Relaxed structures: P21/m ZrTe3(001) on I4/mcm CuAl2(101)

4 cells of ZrTe3(001) on 4 of CuAl2(101), with [120] along [1-1-1]; the film is strained by +0.5% and −2.7% in the plane and +1.2% along its normal. The learned potential PET-MAD placed the film on the substrate, for up to three pairs of terminations. DFT then relaxed up to 6 Å on each side of the interface, with the rest of the substrate held and the rest of the film rigid, and the same atoms of each slab alone.

The interface (56 Al, 28 Cu, 48 Te and 16 Zr atoms), relaxed in r2SCAN+rVV10:
148
Lattice="-9.7322 0 0 2.5073 -9.442 0 0 0 44.8" pbc="T T F"
Al -5.087 -5.69 6.857
Al -0.221 -5.69 6.857
Al -8.774 -0.969 6.857
Al -3.907 -0.969 6.857
Cu -5.452 -8.076 7.053
Cu -0.586 -8.076 7.053
Cu -4.272 -3.355 7.053
Cu 0.594 -3.355 7.053
Al -2.997 -7.466 7.429
Al 1.869 -7.466 7.429
Al -6.683 -2.745 7.429
Al -1.817 -2.745 7.429
Al -7.938 -4.983 8.618
Al -3.072 -4.983 8.618
Al -6.759 -0.263 8.618
Al -1.893 -0.263 8.618
Cu -6.71 -9.078 8.974
Cu -1.844 -9.078 8.974
Cu -5.53 -4.357 8.974
Cu -0.664 -4.357 8.974
Al -5.524 -6.88 9.332
Al -0.658 -6.88 9.332
Al -4.344 -2.159 9.332
Al 0.522 -2.159 9.332
Al -3.147 -7.489 10.484
Al 1.719 -7.489 10.484
Al -6.834 -2.768 10.484
Al -1.968 -2.768 10.484
Cu -6.757 -5.285 10.847
Cu -1.891 -5.285 10.847
Cu -5.578 -0.564 10.847
Cu -0.712 -0.564 10.847
Al -5.5 -9.33 11.172
Al -0.633 -9.33 11.172
Al -4.32 -4.609 11.172
Al 0.546 -4.609 11.172
Al -5.53 -6.909 12.357
Al -0.664 -6.909 12.357
Al -4.351 -2.188 12.357
Al 0.515 -2.188 12.357
Cu -7.963 -6.218 12.697
Cu -3.097 -6.218 12.697
Cu -6.784 -1.497 12.697
Cu -1.918 -1.497 12.697
Al -3.017 -8.746 13.037
Al 1.849 -8.746 13.037
Al -6.703 -4.025 13.037
Al -1.837 -4.025 13.037
Al -5.542 -9.341 14.205
Al -0.675 -9.345 14.205
Al -4.359 -4.636 14.216
Al 0.503 -4.638 14.214
Cu -7.978 -2.44 14.531
Cu -3.107 -2.441 14.534
Cu 0.569 -7.153 14.563
Cu -4.292 -7.148 14.569
Al -6.724 -6.503 14.891
Al -1.855 -6.498 14.906
Al -5.529 -1.775 14.891
Al -0.668 -1.751 14.92
Al -3.027 -8.76 16.025
Al -6.68 -4.093 16.023
Al -1.806 -4.089 16.033
Al 1.832 -8.732 16.064
Cu -5.473 -8.104 16.443
Cu -0.614 -8.108 16.442
Cu -4.272 -3.428 16.418
Cu 0.583 -3.417 16.413
Al -7.986 -1.201 16.693
Al -3.083 -1.23 16.703
Al -4.225 -5.93 16.818
Al 0.597 -5.919 16.795
Al -6.79 -6.483 17.83
Al -5.581 -1.875 17.778
Al -0.699 -1.873 17.83
Al -1.907 -6.541 17.938
Cu -1.883 -9.144 18.209
Cu -6.752 -9.075 18.257
Cu -5.527 -4.386 18.341
Cu -0.64 -4.384 18.357
Al -4.284 -9.007 18.458
Al 0.562 -8.999 18.469
Al -3.009 -3.749 18.492
Al -7.864 -3.642 18.48
Te -7.021 -7.314 20.888
Te -2.103 -7.216 20.937
Te -5.224 -4.899 20.932
Te -0.346 -4.855 20.938
Te -3.424 -2.555 20.98
Te -8.256 -2.505 21.012
Te -1.663 -0.174 21.102
Te -6.484 -0.138 21.108
Zr 0.276 -7.214 22.692
Zr -2.771 -4.897 22.689
Zr -5.844 -2.573 22.721
Zr -8.928 -0.145 22.751
Te -4.6 -7.239 23.81
Te -7.647 -4.905 23.8
Te -0.979 -2.539 23.814
Te -4.05 -0.176 23.82
Te 1.783 -8.42 24.935
Te -1.261 -6.073 24.921
Te -4.316 -3.735 24.923
Te -7.378 -1.361 24.931
Zr -3.067 -8.438 26.06
Zr -6.127 -6.078 26.06
Zr 0.545 -3.717 26.06
Zr -2.515 -1.357 26.06
Te -0.698 -8.514 27.812
Te -5.465 -8.39 27.761
Te -3.758 -6.154 27.812
Te 1.207 -6.029 27.761
Te -6.818 -3.793 27.812
Te -1.853 -3.669 27.761
Te -0.146 -1.433 27.812
Te -4.912 -1.308 27.761
Te -3.163 -8.578 31.236
Te 1.8 -8.426 31.168
Te -6.223 -6.217 31.236
Te -1.26 -6.066 31.168
Te 0.45 -3.857 31.236
Te -4.32 -3.705 31.168
Te -2.61 -1.496 31.236
Te -7.38 -1.345 31.168
Zr -5.559 -8.524 32.939
Zr 1.114 -6.163 32.939
Zr -1.946 -3.803 32.939
Zr -5.006 -1.442 32.939
Te -0.693 -8.512 34.068
Te -3.753 -6.151 34.068
Te -6.813 -3.791 34.068
Te -0.141 -1.43 34.068
Te -7.087 -7.337 35.154
Te -0.415 -4.977 35.154
Te -3.475 -2.616 35.154
Te -6.534 -0.256 35.154
Zr -2.22 -7.333 36.298
Zr -5.279 -4.972 36.298
Zr -8.339 -2.612 36.298
Zr -1.667 -0.251 36.298
Te 0.162 -7.397 38.017
Te -4.609 -7.272 38.008
Te -2.898 -5.037 38.017
Te -7.668 -4.912 38.008
Te -5.957 -2.676 38.017
Te -0.996 -2.551 38.008
Te -9.017 -0.316 38.017
Te -4.056 -0.191 38.008

The strained slab of P21/m ZrTe3(001) alone (48 Te and 16 Zr atoms), relaxed in r2SCAN+rVV10:
64
Lattice="-9.7322 0 0 2.5073 -9.442 0 0 0 30.24" pbc="T T F"
Te -7.11 -7.396 6.632
Te -2.138 -7.239 6.612
Te -0.437 -5.032 6.635
Te -5.199 -4.883 6.617
Te -3.498 -2.675 6.632
Te -8.258 -2.518 6.612
Te -6.556 -0.312 6.636
Te -1.586 -0.162 6.616
Zr 0.237 -7.324 8.346
Zr -2.822 -4.963 8.347
Zr -5.883 -2.603 8.347
Zr -8.942 -0.242 8.347
Te -4.625 -7.322 9.437
Te -7.685 -4.963 9.438
Te -1.012 -2.601 9.437
Te -4.072 -0.241 9.438
Te 1.766 -8.505 10.598
Te -1.293 -6.145 10.599
Te -4.353 -3.784 10.598
Te -7.413 -1.424 10.599
Zr -3.095 -8.505 11.689
Zr -6.154 -6.145 11.689
Zr 0.518 -3.784 11.689
Zr -2.542 -1.424 11.689
Te -0.726 -8.582 13.44
Te -5.492 -8.457 13.39
Te -3.786 -6.221 13.44
Te 1.18 -6.096 13.39
Te -6.845 -3.861 13.44
Te -1.88 -3.736 13.39
Te -0.173 -1.5 13.44
Te -4.94 -1.375 13.39
Te 1.772 -8.493 16.797
Te -1.287 -6.133 16.797
Te -4.347 -3.772 16.797
Te -7.407 -1.412 16.797
Te -3.19 -8.645 16.864
Te -6.25 -6.284 16.864
Te 0.423 -3.924 16.864
Te -2.637 -1.563 16.864
Zr -5.586 -8.591 18.567
Zr 1.086 -6.23 18.567
Zr -1.973 -3.87 18.567
Zr -5.033 -1.509 18.567
Te -0.721 -8.579 19.697
Te -3.78 -6.218 19.697
Te -6.84 -3.858 19.697
Te -0.168 -1.497 19.697
Te -7.114 -7.404 20.782
Te -0.442 -5.044 20.782
Te -3.502 -2.683 20.782
Te -6.562 -0.323 20.782
Zr -2.247 -7.4 21.927
Zr -5.306 -5.039 21.927
Zr -8.366 -2.679 21.927
Zr -1.694 -0.318 21.927
Te 0.135 -7.464 23.645
Te -4.636 -7.34 23.637
Te -2.925 -5.104 23.645
Te -7.696 -4.979 23.637
Te -5.985 -2.743 23.645
Te -1.023 -2.618 23.637
Te -9.044 -0.383 23.645
Te -4.083 -0.258 23.637
